Relaxed structures from a DFT study of these cases:
- (dimethylamino)dimethyl(octyl)silane adsorbed on amorphous SiO2 with 4.1 OH per nm²
- the reaction O-H* + SiMe2(nOct)(NMe2) → O-SiMe2(nOct)* + HNMe2 (SiMe2(nOct)(NMe2) = (dimethylamino)dimethyl(octyl)silane) on amorphous SiO2 with 4.1 OH per nm²

They can include metastable forms and reference structures, such as a clean host or a free molecule. Learned potentials proposed many of the starting structures, and made any amorphous part.

A slab (C12H53NO120Si59), relaxed in r2SCAN+rVV10 with the first 68 atoms held:
245
Lattice="16.9037 0 0 -0.0083 17.1644 0 0 0 32.5" pbc="T T F"
H 10.616 1.342 6
H 2.16 9.924 6
H 2.668 0.668 6.221
H 15.612 7.37 6.189
H 7.798 8.538 6.236
H 11.116 9.25 6.221
H 7.156 15.952 6.189
H 16.246 17.12 6.236
O 8.445 7.943 6.618
O 16.893 16.526 6.618
O 2.127 1.013 6.933
O 10.575 9.595 6.933
O 16.772 5.327 7.092
O 8.316 13.909 7.092
H 2.018 3.974 7.212
H 10.465 12.556 7.212
Si 10.798 1.414 7.449
Si 15.903 6.655 7.436
Si 2.342 9.997 7.449
Si 7.447 15.237 7.436
O 12.301 2.023 7.744
Si 9.534 8.569 7.654
O 3.845 10.606 7.744
Si 1.078 17.151 7.654
H 5.013 0.811 7.884
H 13.46 9.394 7.884
Si 1.007 4.649 8.027
Si 9.455 13.231 8.027
O 9.667 2.399 8.086
O 14.518 6.223 8.148
O 2.218 8.501 8.092
O 1.211 10.981 8.086
O 6.062 14.805 8.148
O 10.665 17.083 8.092
O 10.306 7.273 8.21
O 1.85 15.855 8.21
O 16.693 7.598 8.481
O 8.237 16.18 8.481
O 14.925 2.126 8.704
O 6.469 10.708 8.704
O 0.374 0.865 8.784
O 1.732 5.892 8.81
O 8.822 9.447 8.784
O 10.179 14.474 8.81
O 10.386 4.781 8.875
O 1.93 13.363 8.875
Si 13.327 1.973 9
O 0.263 3.551 8.951
Si 1.32 7.47 8.968
Si 4.871 10.555 9
O 8.71 12.133 8.951
Si 9.767 16.052 8.968
Si 16.445 2.143 9.301
Si 9.608 3.452 9.312
Si 10.824 6.255 9.346
Si 7.989 10.725 9.301
Si 1.152 12.034 9.312
Si 2.368 14.837 9.346
O 13.062 0.506 9.647
O 4.606 9.089 9.647
O 8.096 3.811 9.835
O 16.543 12.393 9.835
O 12.956 3.131 10.101
O 4.5 11.713 10.101
O 10.35 2.717 10.562
O 1.894 11.3 10.562
O 10.039 6.651 10.685
O 1.583 15.233 10.685
Si 5.178 0.866 9.329
Si 13.618 9.455 9.33
O 6.314 1.988 9.455
O 14.762 10.569 9.455
O 12.414 6.212 9.659
Si 14.002 6.529 9.667
O 3.959 14.797 9.662
Si 5.551 15.107 9.668
O 14.182 8.093 9.99
O 5.737 16.671 9.989
O 3.832 1.237 10.156
O 12.271 9.833 10.153
O 1.256 7.872 10.537
O 9.703 16.453 10.537
Si 7.004 2.892 10.569
Si 15.448 11.477 10.57
O 14.902 5.779 10.802
O 6.461 14.358 10.794
O 16.489 1.978 10.903
O 8.04 10.556 10.903
Si 13.203 0.099 11.217
Si 4.75 8.681 11.215
O 5.822 3.753 11.276
O 14.267 12.34 11.271
O 2.111 2.528 11.543
O 6.163 7.98 11.491
O 14.609 16.574 11.509
O 7.909 1.985 11.575
O 16.356 10.569 11.575
O 10.553 11.093 11.593
Si 3.267 1.398 11.667
Si 13.174 3.005 11.703
O 3.533 7.761 11.717
Si 11.724 9.977 11.675
Si 4.72 11.587 11.705
O 11.979 16.343 11.714
O 0.16 4.377 11.757
O 8.608 12.942 11.803
Si 9.467 2.358 11.911
Si 0.565 2.8 11.906
Si 1.009 10.946 11.91
Si 9.001 11.36 11.941
O 14.649 3.527 12.041
Si 15.53 4.878 11.997
Si 1.964 8.103 11.966
O 6.2 12.102 12.013
Si 7.072 13.457 12
Si 10.409 16.676 11.969
O 13.127 1.45 12.103
Si 10.064 7.345 12.14
O 4.674 10.03 12.105
Si 1.598 15.93 12.141
O 11.196 8.523 12.204
O 2.718 17.122 12.216
O 8.633 8.029 12.37
O 0.168 16.616 12.378
O 10.191 1.044 12.495
O 1.738 9.634 12.491
O 12.911 10.573 12.641
O 4.436 2.004 12.652
Si 5.188 3.453 12.741
O 12.17 3.77 12.713
Si 13.639 12.037 12.742
O 3.738 12.357 12.735
O 9.376 3.667 12.85
Si 7.1 7.846 12.799
O 0.925 12.255 12.847
Si 15.54 16.449 12.823
O 1.428 7.177 13.172
O 9.878 15.743 13.17
O 4.141 4.549 13.34
O 10.222 6.186 13.269
O 6.806 6.349 13.339
O 12.604 13.125 13.35
O 1.759 14.771 13.268
O 0.377 2.243 13.402
O 8.787 10.778 13.429
O 15.237 14.966 13.384
O 15.447 5.453 13.508
O 6.937 14.048 13.501
O 6.484 3.623 13.719
O 14.952 12.214 13.702
O 15.273 0.503 13.89
O 6.808 9.038 13.879
Si 9.686 4.81 13.954
Si 1.224 13.396 13.956
Si 12.217 3.685 14.364
Si 6.847 5.089 14.363
Si 3.757 12.281 14.389
Si 15.287 13.675 14.372
H 13.051 1.608 14.487
Si 16.182 1.747 14.47
H 4.591 10.207 14.535
Si 7.645 10.315 14.475
Si 1.928 7.254 14.73
O 6.718 11.607 14.734
O 11.949 15.267 14.73
Si 10.401 15.777 14.725
O 15.261 3.026 14.814
Si 4.109 5.246 14.828
O 3.472 6.715 14.758
Si 6.474 13.226 14.848
O 12.333 2.137 14.855
O 10.821 4.24 14.935
Si 14.958 4.638 14.851
O 13.345 4.688 14.9
O 8.369 5.033 14.885
H 11.902 8.254 14.879
H 11.324 9.922 14.867
O 3.86 10.73 14.882
O 2.352 12.826 14.941
O 16.813 13.62 14.885
Si 12.549 13.774 14.87
O 4.864 13.291 14.962
H 10.852 0.794 15.145
H 2.406 9.437 15.136
O 10.265 0.066 15.395
O 5.632 5.339 15.414
O 1.805 8.715 15.374
O 14.089 13.883 15.444
C 11.497 9.053 15.506
H 14.575 10.349 15.482
O 1.045 6.226 15.635
O 9.548 14.71 15.613
H 14.67 8.603 15.668
O 0.136 1.257 15.754
O 3.129 4.398 15.824
O 11.605 12.912 15.839
H 3.174 3.44 15.86
H 1.555 5.45 15.922
H 10.529 8.722 15.884
O 8.28 9.826 15.883
H 10.101 13.945 15.879
H 16.387 5.818 16.048
H 7.995 14.305 16.031
O 15.537 5.344 16.162
C 14.444 9.533 16.197
O 7.14 13.841 16.16
H 11.938 12.088 16.429
H 16.58 0.91 16.52
H 8.232 10.465 16.597
H 11.866 6.567 16.934
Si 12.709 9.438 16.865
H 15.196 9.646 16.981
H 13.602 6.582 17.144
H 11.768 4.17 17.377
N 12.272 11.066 17.493
H 13.511 4.122 17.57
H 11.575 1.722 17.66
C 12.657 6.722 17.678
H 10.257 10.491 17.678
H 14.231 11.817 17.697
H 13.316 1.642 17.762
H 11.367 16.36 17.842
H 13.123 16.24 17.898
C 12.57 4.238 18.121
C 12.57 8.154 18.227
C 10.996 11.079 18.224
C 13.308 11.76 18.272
H 10.631 12.107 18.314
C 12.407 1.734 18.372
H 12.98 12.782 18.484
C 12.229 16.374 18.513
C 12.537 5.63 18.741
H 11.615 8.282 18.752
H 13.353 8.314 18.977
C 12.427 3.077 19.096
H 11.096 10.66 19.231
H 13.512 11.26 19.226
H 12.153 15.515 19.183
C 12.294 0.522 19.288
H 11.602 5.765 19.299
H 13.351 5.736 19.468
H 11.502 3.19 19.676
H 13.249 3.095 19.822
H 11.394 0.622 19.905
H 13.14 0.51 19.984

A slab (C12H53NO120Si59), relaxed in r2SCAN+rVV10 with the first 68 atoms held:
245
Lattice="16.9037 0 0 -0.0083 17.1644 0 0 0 32.5" pbc="T T F"
H 10.616 1.342 6
H 2.16 9.924 6
H 2.668 0.668 6.221
H 15.612 7.37 6.189
H 7.798 8.538 6.236
H 11.116 9.25 6.221
H 7.156 15.952 6.189
H 16.246 17.12 6.236
O 8.445 7.943 6.618
O 16.893 16.526 6.618
O 2.127 1.013 6.933
O 10.575 9.595 6.933
O 16.772 5.327 7.092
O 8.316 13.909 7.092
H 2.018 3.974 7.212
H 10.465 12.556 7.212
Si 10.798 1.414 7.449
Si 15.903 6.655 7.436
Si 2.342 9.997 7.449
Si 7.447 15.237 7.436
O 12.301 2.023 7.744
Si 9.534 8.569 7.654
O 3.845 10.606 7.744
Si 1.078 17.151 7.654
H 5.013 0.811 7.884
H 13.46 9.394 7.884
Si 1.007 4.649 8.027
Si 9.455 13.231 8.027
O 9.667 2.399 8.086
O 14.518 6.223 8.148
O 2.218 8.501 8.092
O 1.211 10.981 8.086
O 6.062 14.805 8.148
O 10.665 17.083 8.092
O 10.306 7.273 8.21
O 1.85 15.855 8.21
O 16.693 7.598 8.481
O 8.237 16.18 8.481
O 14.925 2.126 8.704
O 6.469 10.708 8.704
O 0.374 0.865 8.784
O 1.732 5.892 8.81
O 8.822 9.447 8.784
O 10.179 14.474 8.81
O 10.386 4.781 8.875
O 1.93 13.363 8.875
Si 13.327 1.973 9
O 0.263 3.551 8.951
Si 1.32 7.47 8.968
Si 4.871 10.555 9
O 8.71 12.133 8.951
Si 9.767 16.052 8.968
Si 16.445 2.143 9.301
Si 9.608 3.452 9.312
Si 10.824 6.255 9.346
Si 7.989 10.725 9.301
Si 1.152 12.034 9.312
Si 2.368 14.837 9.346
O 13.062 0.506 9.647
O 4.606 9.089 9.647
O 8.096 3.811 9.835
O 16.543 12.393 9.835
O 12.956 3.131 10.101
O 4.5 11.713 10.101
O 10.35 2.717 10.562
O 1.894 11.3 10.562
O 10.039 6.651 10.685
O 1.583 15.233 10.685
Si 5.178 0.866 9.329
Si 13.614 9.45 9.33
O 6.313 1.988 9.454
O 14.745 10.575 9.466
O 12.414 6.214 9.66
Si 14.003 6.527 9.669
O 3.959 14.796 9.661
Si 5.551 15.105 9.671
O 14.188 8.091 9.989
O 5.737 16.67 9.989
O 12.254 9.807 10.144
O 3.832 1.24 10.154
O 1.254 7.873 10.536
O 9.705 16.454 10.536
Si 7.004 2.892 10.569
Si 15.445 11.484 10.571
O 14.897 5.775 10.809
O 6.451 14.352 10.805
O 16.491 1.982 10.903
O 8.045 10.552 10.902
Si 13.203 0.096 11.215
Si 4.745 8.675 11.211
O 5.823 3.754 11.278
O 14.273 12.365 11.267
O 2.11 2.529 11.546
O 6.159 7.971 11.474
O 14.615 16.578 11.498
O 7.909 1.98 11.572
O 16.352 10.574 11.576
O 10.559 11.103 11.584
Si 3.268 1.4 11.666
Si 13.171 3.001 11.704
O 3.528 7.757 11.718
Si 11.721 9.978 11.668
Si 4.721 11.582 11.704
O 11.981 16.338 11.714
O 0.154 4.378 11.772
O 8.606 12.943 11.799
Si 9.466 2.354 11.91
Si 0.564 2.801 11.911
Si 1.006 10.947 11.909
Si 9.006 11.364 11.933
O 14.646 3.519 12.043
Si 15.52 4.875 12.009
Si 1.959 8.102 11.966
O 6.204 12.087 12.016
Si 7.067 13.448 12.009
Si 10.411 16.671 11.97
O 13.122 1.445 12.104
Si 10.061 7.344 12.143
O 4.666 10.024 12.102
Si 1.605 15.932 12.14
O 11.181 8.537 12.227
O 2.728 17.121 12.213
O 8.623 8.014 12.381
O 0.179 16.627 12.372
O 10.189 1.04 12.496
O 1.733 9.632 12.491
O 12.925 10.58 12.609
O 4.438 2.004 12.651
Si 5.188 3.452 12.743
O 12.168 3.759 12.721
Si 13.644 12.048 12.734
O 3.741 12.354 12.733
O 9.368 3.667 12.844
Si 7.083 7.842 12.792
O 0.928 12.257 12.844
Si 15.55 16.453 12.809
O 1.421 7.174 13.17
O 9.88 15.73 13.163
O 4.141 4.547 13.345
O 10.232 6.182 13.267
O 6.775 6.352 13.34
O 1.768 14.774 13.267
O 0.378 2.241 13.406
O 8.798 10.772 13.418
O 12.604 13.121 13.359
O 15.261 14.961 13.354
O 15.418 5.447 13.52
O 6.938 14.019 13.517
O 6.484 3.623 13.722
O 14.958 12.221 13.694
O 6.769 9.051 13.848
O 15.272 0.5 13.88
Si 9.684 4.808 13.948
Si 1.235 13.396 13.953
Si 12.202 3.662 14.372
Si 6.84 5.09 14.363
H 4.545 10.169 14.442
Si 3.758 12.26 14.386
Si 15.305 13.683 14.356
H 13.007 1.575 14.462
Si 16.182 1.74 14.471
Si 7.66 10.295 14.455
Si 1.914 7.242 14.731
O 11.945 15.264 14.739
Si 10.387 15.744 14.724
O 15.27 3.023 14.823
Si 4.104 5.241 14.834
O 3.46 6.707 14.762
H 12.425 9.552 14.829
O 6.742 11.578 14.766
O 12.312 2.112 14.861
O 10.804 4.223 14.934
Si 14.942 4.63 14.869
O 13.328 4.654 14.931
O 8.366 5.056 14.871
H 10.871 10.394 14.947
O 3.856 10.701 14.857
O 2.358 12.816 14.939
Si 6.482 13.198 14.87
O 16.825 13.625 14.881
Si 12.569 13.783 14.877
O 4.87 13.252 14.973
H 2.39 9.424 15.139
H 10.808 0.758 15.18
H 14.851 10.253 15.195
O 10.224 0.022 15.409
O 5.628 5.337 15.421
O 1.789 8.702 15.379
O 14.114 13.917 15.426
H 14.468 8.554 15.503
C 11.589 9.771 15.488
O 1.026 6.211 15.626
O 9.543 14.645 15.577
O 0.131 1.229 15.75
H 11.084 8.833 15.742
O 3.127 4.394 15.831
O 8.429 9.772 15.782
H 3.206 3.441 15.909
H 1.535 5.438 15.922
O 11.668 12.916 15.878
H 10.104 13.903 15.881
C 14.774 9.491 15.972
H 8.672 2.257 16.075
H 16.349 5.825 16.071
H 7.989 14.281 16.055
O 15.499 5.353 16.179
H 11.959 11.954 16.202
O 7.117 13.848 16.177
H 15.782 9.338 16.371
H 16.582 0.785 16.467
H 7.905 9.553 16.553
N 12.064 10.488 16.683
H 7.158 2.798 16.809
C 8.164 2.43 17.027
H 13.389 6.937 17.105
H 10.144 11.134 17.269
H 10.864 2.602 17.359
H 9.025 4.363 17.361
H 12.324 4.663 17.361
H 11.81 7.638 17.384
Si 13.645 9.991 17.367
H 8.066 1.457 17.515
H 10.809 5.501 17.584
H 14.434 12.33 17.59
C 10.994 10.591 17.688
C 8.942 3.411 17.893
C 12.735 7.334 17.89
H 10.642 9.604 18.01
C 11.659 5.073 18.128
C 10.332 2.906 18.269
C 14.315 11.48 18.266
C 13.387 8.555 18.545
H 11.354 11.138 18.561
H 15.294 11.252 18.693
H 8.382 3.62 18.812
H 10.224 1.999 18.874
C 12.381 6.203 18.851
C 11.172 3.939 19.023
H 14.358 8.277 18.974
H 13.667 11.796 19.086
H 13.292 5.826 19.331
H 12.778 8.893 19.393
H 12.038 3.449 19.48
H 11.745 6.595 19.655
H 10.581 4.35 19.851

A slab (C12H53NO120Si59), relaxed in r2SCAN+rVV10 with the first 68 atoms held:
245
Lattice="16.9037 0 0 -0.0083 17.1644 0 0 0 32.5" pbc="T T F"
H 10.616 1.342 6
H 2.16 9.924 6
H 2.668 0.668 6.221
H 15.612 7.37 6.189
H 7.798 8.538 6.236
H 11.116 9.25 6.221
H 7.156 15.952 6.189
H 16.246 17.12 6.236
O 8.445 7.943 6.618
O 16.893 16.526 6.618
O 2.127 1.013 6.933
O 10.575 9.595 6.933
O 16.772 5.327 7.092
O 8.316 13.909 7.092
H 2.018 3.974 7.212
H 10.465 12.556 7.212
Si 10.798 1.414 7.449
Si 15.903 6.655 7.436
Si 2.342 9.997 7.449
Si 7.447 15.237 7.436
O 12.301 2.023 7.744
Si 9.534 8.569 7.654
O 3.845 10.606 7.744
Si 1.078 17.151 7.654
H 5.013 0.811 7.884
H 13.46 9.394 7.884
Si 1.007 4.649 8.027
Si 9.455 13.231 8.027
O 9.667 2.399 8.086
O 14.518 6.223 8.148
O 2.218 8.501 8.092
O 1.211 10.981 8.086
O 6.062 14.805 8.148
O 10.665 17.083 8.092
O 10.306 7.273 8.21
O 1.85 15.855 8.21
O 16.693 7.598 8.481
O 8.237 16.18 8.481
O 14.925 2.126 8.704
O 6.469 10.708 8.704
O 0.374 0.865 8.784
O 1.732 5.892 8.81
O 8.822 9.447 8.784
O 10.179 14.474 8.81
O 10.386 4.781 8.875
O 1.93 13.363 8.875
Si 13.327 1.973 9
O 0.263 3.551 8.951
Si 1.32 7.47 8.968
Si 4.871 10.555 9
O 8.71 12.133 8.951
Si 9.767 16.052 8.968
Si 16.445 2.143 9.301
Si 9.608 3.452 9.312
Si 10.824 6.255 9.346
Si 7.989 10.725 9.301
Si 1.152 12.034 9.312
Si 2.368 14.837 9.346
O 13.062 0.506 9.647
O 4.606 9.089 9.647
O 8.096 3.811 9.835
O 16.543 12.393 9.835
O 12.956 3.131 10.101
O 4.5 11.713 10.101
O 10.35 2.717 10.562
O 1.894 11.3 10.562
O 10.039 6.651 10.685
O 1.583 15.233 10.685
Si 5.174 0.871 9.332
Si 13.629 9.446 9.329
O 6.298 2.003 9.472
O 14.769 10.564 9.456
O 12.414 6.215 9.66
Si 14.005 6.523 9.669
O 3.96 14.799 9.662
Si 5.551 15.108 9.673
O 14.198 8.086 9.988
O 5.74 16.674 9.987
O 3.826 1.237 10.159
O 12.286 9.817 10.16
O 1.25 7.881 10.533
O 9.7 16.454 10.537
Si 6.999 2.905 10.582
Si 15.45 11.476 10.57
O 14.894 5.767 10.808
O 6.444 14.359 10.822
O 16.483 1.978 10.902
O 8.038 10.554 10.901
Si 13.199 0.097 11.214
Si 4.745 8.673 11.212
O 5.831 3.774 11.303
O 14.261 12.336 11.269
O 2.099 2.534 11.541
O 6.157 7.971 11.49
O 10.565 11.103 11.548
O 14.605 16.566 11.498
O 7.907 1.99 11.58
O 16.357 10.576 11.583
Si 3.259 1.412 11.668
Si 13.171 3.002 11.706
O 3.523 7.759 11.71
Si 11.725 9.977 11.673
Si 4.723 11.578 11.701
O 11.975 16.339 11.715
O 0.15 4.374 11.78
O 8.612 12.947 11.763
Si 9.466 2.364 11.912
Si 0.553 2.795 11.917
Si 1.011 10.954 11.912
Si 9.017 11.369 11.909
O 14.647 3.515 12.049
Si 15.518 4.873 12.013
Si 1.956 8.11 11.961
O 6.2 12.091 12.033
Si 7.077 13.444 12.01
Si 10.407 16.682 11.967
O 13.118 1.445 12.103
Si 10.063 7.346 12.141
O 4.678 10.022 12.104
Si 1.6 15.937 12.137
O 11.186 8.534 12.22
O 2.714 17.133 12.217
O 8.631 8.034 12.356
O 0.166 16.611 12.367
O 10.19 1.049 12.492
O 1.745 9.643 12.488
O 4.42 2.03 12.653
O 12.177 3.769 12.727
O 12.896 10.584 12.654
Si 13.64 12.038 12.743
O 3.724 12.343 12.715
Si 5.173 3.476 12.763
Si 7.102 7.838 12.791
O 0.928 12.265 12.847
Si 15.539 16.447 12.809
O 9.374 3.672 12.852
O 1.405 7.196 13.167
O 9.873 15.754 13.172
O 10.213 6.189 13.271
O 6.822 6.337 13.32
O 1.774 14.785 13.269
O 0.368 2.219 13.406
O 4.14 4.587 13.36
O 8.826 10.793 13.397
O 12.591 13.124 13.353
O 15.236 14.961 13.368
O 15.417 5.451 13.521
O 7.001 13.974 13.539
O 14.948 12.226 13.702
O 6.464 3.623 13.755
O 15.269 0.498 13.868
O 6.818 9.029 13.88
Si 9.685 4.811 13.96
Si 1.237 13.407 13.952
H 4.134 16.27 14.336
H 5.527 0.193 14.39
Si 12.215 3.675 14.38
Si 6.846 5.096 14.369
Si 3.757 12.241 14.364
Si 15.298 13.683 14.368
H 13.045 1.595 14.511
Si 16.168 1.727 14.481
H 4.55 10.152 14.478
Si 7.74 10.264 14.462
O 3.479 6.797 14.714
Si 1.919 7.299 14.72
Si 10.373 15.821 14.731
O 15.292 3.031 14.838
Si 4.106 5.323 14.833
O 3.835 10.686 14.845
O 6.806 11.526 14.82
Si 12.56 13.818 14.842
O 11.918 15.284 14.76
O 12.317 2.122 14.862
O 10.818 4.237 14.939
Si 14.959 4.638 14.878
O 8.368 5.036 14.892
O 2.376 12.836 14.926
Si 6.523 13.138 14.877
O 4.91 13.188 14.936
O 16.825 13.635 14.878
C 5.01 16.552 14.926
O 13.346 4.654 14.951
H 5.681 15.698 14.958
H 10.864 0.837 15.143
H 2.405 9.474 15.122
O 10.256 0.118 15.375
O 5.636 5.399 15.414
O 1.782 8.765 15.351
O 14.084 13.907 15.427
H 15.885 9.968 15.515
O 1.055 6.272 15.639
O 9.486 14.792 15.629
H 3.045 1.701 15.716
O 8.608 9.75 15.728
O 16.892 1.111 15.789
O 11.584 12.975 15.844
O 3.12 4.538 15.861
H 1.588 5.514 15.939
H 9.994 14.019 15.926
H 4.708 2.288 16.038
H 11.699 12.03 15.968
H 3.314 3.617 16.094
H 16.383 5.844 16.056
H 7.919 14.349 16.081
O 15.556 5.338 16.18
O 7.109 13.815 16.197
H 7.298 17.046 16.152
C 3.876 1.693 16.431
H 14.771 11.012 16.397
H 0.199 1.696 16.519
H 8.159 9.345 16.471
C 15.356 10.089 16.464
H 1.007 11.128 16.541
H 2.304 16.062 16.549
H 14.659 9.254 16.568
Si 4.499 17.084 16.638
H 3.983 14.169 16.933
H 1.511 13.833 17.249
C 7.228 17.149 17.235
H 16.804 12.233 17.329
C 3.075 16.083 17.332
H 3.551 2.113 17.388
H 7.657 0.964 17.505
C 0.44 11.289 17.466
H 3.158 11.952 17.51
C 16.339 10.156 17.625
H 16.882 9.208 17.698
C 3.429 14.651 17.743
H 7.873 16.383 17.684
N 5.86 16.997 17.683
C 2.216 13.792 18.085
H 2.61 16.616 18.172
C 2.593 12.341 18.367
H 15.794 10.278 18.568
C 1.413 11.409 18.635
H 4.118 14.672 18.595
H 1.801 10.411 18.871
H 1.692 14.213 18.952
C 5.726 17.108 19.118
H 3.282 12.312 19.22
H 4.683 16.997 19.42
H 6.093 0.914 19.494
H 0.871 11.745 19.527
H 6.305 16.326 19.626

A slab (C12H53NO120Si59), relaxed in r2SCAN+rVV10 with the first 68 atoms held:
245
Lattice="16.9037 0 0 -0.0083 17.1644 0 0 0 32.5" pbc="T T F"
H 10.616 1.342 6
H 2.16 9.924 6
H 2.668 0.668 6.221
H 15.612 7.37 6.189
H 7.798 8.538 6.236
H 11.116 9.25 6.221
H 7.156 15.952 6.189
H 16.246 17.12 6.236
O 8.445 7.943 6.618
O 16.893 16.526 6.618
O 2.127 1.013 6.933
O 10.575 9.595 6.933
O 16.772 5.327 7.092
O 8.316 13.909 7.092
H 2.018 3.974 7.212
H 10.465 12.556 7.212
Si 10.798 1.414 7.449
Si 15.903 6.655 7.436
Si 2.342 9.997 7.449
Si 7.447 15.237 7.436
O 12.301 2.023 7.744
Si 9.534 8.569 7.654
O 3.845 10.606 7.744
Si 1.078 17.151 7.654
H 5.013 0.811 7.884
H 13.46 9.394 7.884
Si 1.007 4.649 8.027
Si 9.455 13.231 8.027
O 9.667 2.399 8.086
O 14.518 6.223 8.148
O 2.218 8.501 8.092
O 1.211 10.981 8.086
O 6.062 14.805 8.148
O 10.665 17.083 8.092
O 10.306 7.273 8.21
O 1.85 15.855 8.21
O 16.693 7.598 8.481
O 8.237 16.18 8.481
O 14.925 2.126 8.704
O 6.469 10.708 8.704
O 0.374 0.865 8.784
O 1.732 5.892 8.81
O 8.822 9.447 8.784
O 10.179 14.474 8.81
O 10.386 4.781 8.875
O 1.93 13.363 8.875
Si 13.327 1.973 9
O 0.263 3.551 8.951
Si 1.32 7.47 8.968
Si 4.871 10.555 9
O 8.71 12.133 8.951
Si 9.767 16.052 8.968
Si 16.445 2.143 9.301
Si 9.608 3.452 9.312
Si 10.824 6.255 9.346
Si 7.989 10.725 9.301
Si 1.152 12.034 9.312
Si 2.368 14.837 9.346
O 13.062 0.506 9.647
O 4.606 9.089 9.647
O 8.096 3.811 9.835
O 16.543 12.393 9.835
O 12.956 3.131 10.101
O 4.5 11.713 10.101
O 10.35 2.717 10.562
O 1.894 11.3 10.562
O 10.039 6.651 10.685
O 1.583 15.233 10.685
Si 5.179 0.864 9.329
Si 13.616 9.449 9.33
O 6.317 1.985 9.454
O 14.752 10.57 9.46
O 12.414 6.213 9.66
Si 14.004 6.525 9.669
O 3.959 14.796 9.661
Si 5.55 15.105 9.67
O 14.188 8.089 9.99
O 5.737 16.669 9.99
O 12.261 9.81 10.149
O 3.833 1.239 10.155
O 1.253 7.873 10.536
O 9.704 16.452 10.537
Si 7.004 2.891 10.568
Si 15.444 11.482 10.568
O 14.896 5.771 10.808
O 6.453 14.351 10.801
O 16.491 1.98 10.903
O 8.039 10.554 10.903
Si 13.201 0.098 11.215
Si 4.745 8.676 11.212
O 5.821 3.752 11.274
O 14.262 12.356 11.258
O 2.111 2.529 11.543
O 6.156 7.968 11.48
O 14.612 16.579 11.5
O 7.91 1.984 11.574
O 16.35 10.575 11.576
O 10.554 11.094 11.585
Si 3.267 1.399 11.666
Si 13.172 3.005 11.703
O 3.527 7.758 11.716
Si 11.72 9.974 11.67
Si 4.718 11.582 11.705
O 11.98 16.339 11.714
O 0.155 4.377 11.772
O 8.605 12.94 11.801
Si 9.467 2.356 11.911
Si 0.565 2.8 11.912
Si 1.006 10.948 11.909
Si 9.001 11.358 11.938
O 14.649 3.516 12.045
Si 15.522 4.873 12.009
Si 1.958 8.102 11.965
O 6.198 12.094 12.027
Si 7.068 13.451 12.008
Si 10.41 16.673 11.97
O 13.116 1.448 12.104
Si 10.061 7.342 12.143
O 4.67 10.024 12.102
Si 1.601 15.931 12.141
O 11.187 8.53 12.228
O 2.722 17.122 12.213
O 8.626 8.022 12.368
O 0.172 16.619 12.376
O 10.19 1.041 12.494
O 1.731 9.633 12.49
O 4.437 2.002 12.65
O 12.917 10.58 12.621
Si 5.187 3.452 12.74
O 12.173 3.775 12.714
Si 13.638 12.05 12.729
O 3.733 12.351 12.732
Si 7.09 7.843 12.791
O 0.925 12.257 12.845
Si 15.542 16.46 12.815
O 9.377 3.664 12.851
O 1.42 7.174 13.169
O 9.881 15.737 13.169
O 4.139 4.548 13.338
O 10.219 6.183 13.271
O 6.797 6.351 13.341
O 1.765 14.772 13.266
O 0.383 2.239 13.407
O 8.792 10.772 13.424
O 12.595 13.115 13.362
O 15.238 14.977 13.377
O 15.42 5.447 13.518
O 6.943 14.035 13.512
O 6.483 3.623 13.717
O 14.958 12.232 13.679
O 15.265 0.517 13.871
O 6.788 9.049 13.851
Si 9.682 4.806 13.958
Si 1.229 13.397 13.954
H 12.981 1.57 14.381
Si 12.205 3.668 14.364
Si 6.842 5.089 14.363
Si 3.755 12.265 14.385
Si 15.293 13.687 14.362
Si 16.187 1.742 14.476
H 4.581 10.185 14.515
Si 7.653 10.297 14.469
Si 1.919 7.244 14.728
O 11.942 15.262 14.744
Si 10.391 15.767 14.728
O 12.314 2.11 14.826
O 15.286 3.031 14.834
Si 4.103 5.241 14.827
O 3.463 6.708 14.755
H 11.762 10.149 14.797
O 6.761 11.601 14.776
O 10.815 4.233 14.939
Si 14.948 4.635 14.871
O 13.335 4.651 14.934
O 8.364 5.033 14.884
O 3.856 10.712 14.871
O 2.354 12.82 14.939
Si 6.481 13.216 14.863
O 16.817 13.628 14.879
Si 12.553 13.775 14.88
O 4.87 13.263 14.959
H 2.404 9.424 15.139
H 10.827 0.785 15.16
O 10.246 0.05 15.403
O 5.626 5.335 15.414
O 1.797 8.705 15.372
O 14.097 13.892 15.436
H 14.05 10.811 15.476
O 1.031 6.214 15.625
O 9.536 14.688 15.599
H 12.158 8.714 15.749
O 0.127 1.212 15.75
O 3.124 4.393 15.823
O 8.3 9.716 15.834
C 11.7 9.708 15.795
H 3.19 3.437 15.885
H 1.54 5.439 15.916
O 11.626 12.917 15.873
H 10.087 13.932 15.886
H 10.648 9.597 16.047
H 7.975 14.32 16.049
H 16.357 5.832 16.068
O 15.503 5.367 16.178
O 7.115 13.866 16.174
H 11.934 11.99 16.272
H 14.176 0.576 16.542
H 16.541 0.822 16.479
C 13.836 10.552 16.515
H 8.41 10.318 16.574
H 14.254 9.555 16.699
N 12.386 10.586 16.757
H 13.45 2.926 17.128
H 14.347 11.274 17.153
H 12.886 5.266 17.483
C 14.3 0.372 17.61
H 12.546 7.66 17.582
H 15.064 16.77 17.729
H 13.352 17.094 17.948
H 9.655 11.267 18.038
H 15.582 2.059 18.07
C 13.553 2.722 18.2
H 9.678 9.487 18.178
C 14.616 1.647 18.386
H 12.58 2.337 18.525
Si 11.952 10.482 18.482
H 14.878 4.348 18.649
C 12.893 5.142 18.571
C 10.088 10.417 18.575
C 12.405 7.631 18.668
H 11.341 7.416 18.824
H 12.18 12.933 18.757
C 13.868 4.025 18.923
H 11.874 4.852 18.854
H 14.302 6.698 19.02
C 13.244 6.479 19.212
H 13.844 9.142 19.229
C 12.758 8.992 19.279
C 12.566 12.052 19.276
H 13.655 12.119 19.286
H 14.725 1.412 19.451
H 9.766 10.499 19.615
H 13.874 3.858 20.007
H 13.133 6.421 20.301
H 12.231 12.102 20.314
H 12.52 8.996 20.351
